Relaxed structures: Fm-3m Ir(111) on P63/mcm Nb5N6(0001)

4 cells of Ir(111) on 1 of Nb5N6(0001), with [01-1] along [11-20]; the film is strained by −4.1% and −4.1% in the plane and +2.2% along its normal. The learned potential PET-MAD placed the film on the substrate, for up to three pairs of terminations. DFT then relaxed up to 6 Å on each side of the interface, with the rest of the substrate held and the rest of the film rigid, and the same atoms of each slab alone.

The interface (Ir24N18Nb15), relaxed in r2SCAN+rVV10:
57
Lattice="5.1997 0 0 -2.5999 4.5031 0 0 0 43.2" pbc="T T F"
Nb 2.602 1.495 7.315
N 1.774 0.042 8.213
N 4.275 1.511 8.21
N 1.756 2.943 8.205
Nb 0.817 1.484 9.56
Nb -1.718 3.052 9.561
Nb 0.909 4.462 9.561
N 1.768 0.008 10.876
N 4.308 1.524 10.874
N 1.727 2.965 10.875
Nb 0 2.998 12.147
Nb 2.603 1.497 12.153
N 3.43 0 13.423
N 0.885 1.532 13.423
N -1.715 2.971 13.423
Nb 1.687 0 14.754
Nb -0.843 1.461 14.754
Nb 1.756 3.042 14.754
N 3.43 0 16.084
N 0.885 1.532 16.084
N -1.715 2.971 16.084
Nb 0.001 3.003 17.33
Nb 2.6 1.503 17.431
N 1.752 0.003 18.576
N 4.322 1.515 18.574
N 1.727 2.986 18.574
Nb 0.806 1.479 19.92
Nb -1.72 3.064 19.919
Nb 0.915 4.46 19.918
N 1.789 0.064 21.187
N 4.253 1.514 21.191
N 1.763 2.922 21.192
Nb 2.602 1.501 22.298
Ir 1.272 0.742 24.599
Ir 3.923 0.739 24.622
Ir 2.586 3.031 24.597
Ir -0.003 3.001 24.736
Ir 2.586 1.506 26.822
Ir -0.014 1.51 26.939
Ir -1.314 3.757 26.924
Ir 1.282 3.758 26.939
Ir 2.577 0.015 29.164
Ir 5.18 0.008 29.162
Ir 1.28 2.261 29.171
Ir 3.873 2.259 29.163
Ir 1.284 0.756 31.422
Ir 3.884 0.756 31.422
Ir -0.016 3.007 31.422
Ir 2.584 3.007 31.422
Ir -0.013 1.509 33.665
Ir 2.587 1.509 33.665
Ir -1.313 3.76 33.665
Ir 1.287 3.76 33.665
Ir 2.587 0.009 35.888
Ir 5.187 0.009 35.888
Ir 1.287 2.26 35.888
Ir 3.887 2.26 35.888

The strained slab of Fm-3m Ir(111) alone (Ir24), relaxed in r2SCAN+rVV10:
24
Lattice="5.1997 0 0 -2.5999 4.5031 0 0 0 25.6" pbc="T T F"
Ir 1.303 0.725 7.194
Ir 3.903 0.725 7.194
Ir 0.003 2.976 7.194
Ir 2.603 2.976 7.194
Ir -0.009 1.482 9.419
Ir 2.59 1.482 9.418
Ir -1.309 3.734 9.418
Ir 1.291 3.734 9.418
Ir 1.285 2.237 11.672
Ir 3.884 2.236 11.672
Ir -0.015 4.488 11.672
Ir 2.584 4.488 11.672
Ir 1.293 0.73 13.934
Ir 3.893 0.73 13.934
Ir -0.007 2.981 13.934
Ir 2.593 2.981 13.934
Ir -0.004 1.483 16.177
Ir 2.596 1.483 16.177
Ir -1.304 3.734 16.177
Ir 1.296 3.734 16.177
Ir 1.295 2.234 18.4
Ir 3.895 2.234 18.4
Ir -0.005 4.485 18.4
Ir 2.595 4.485 18.4
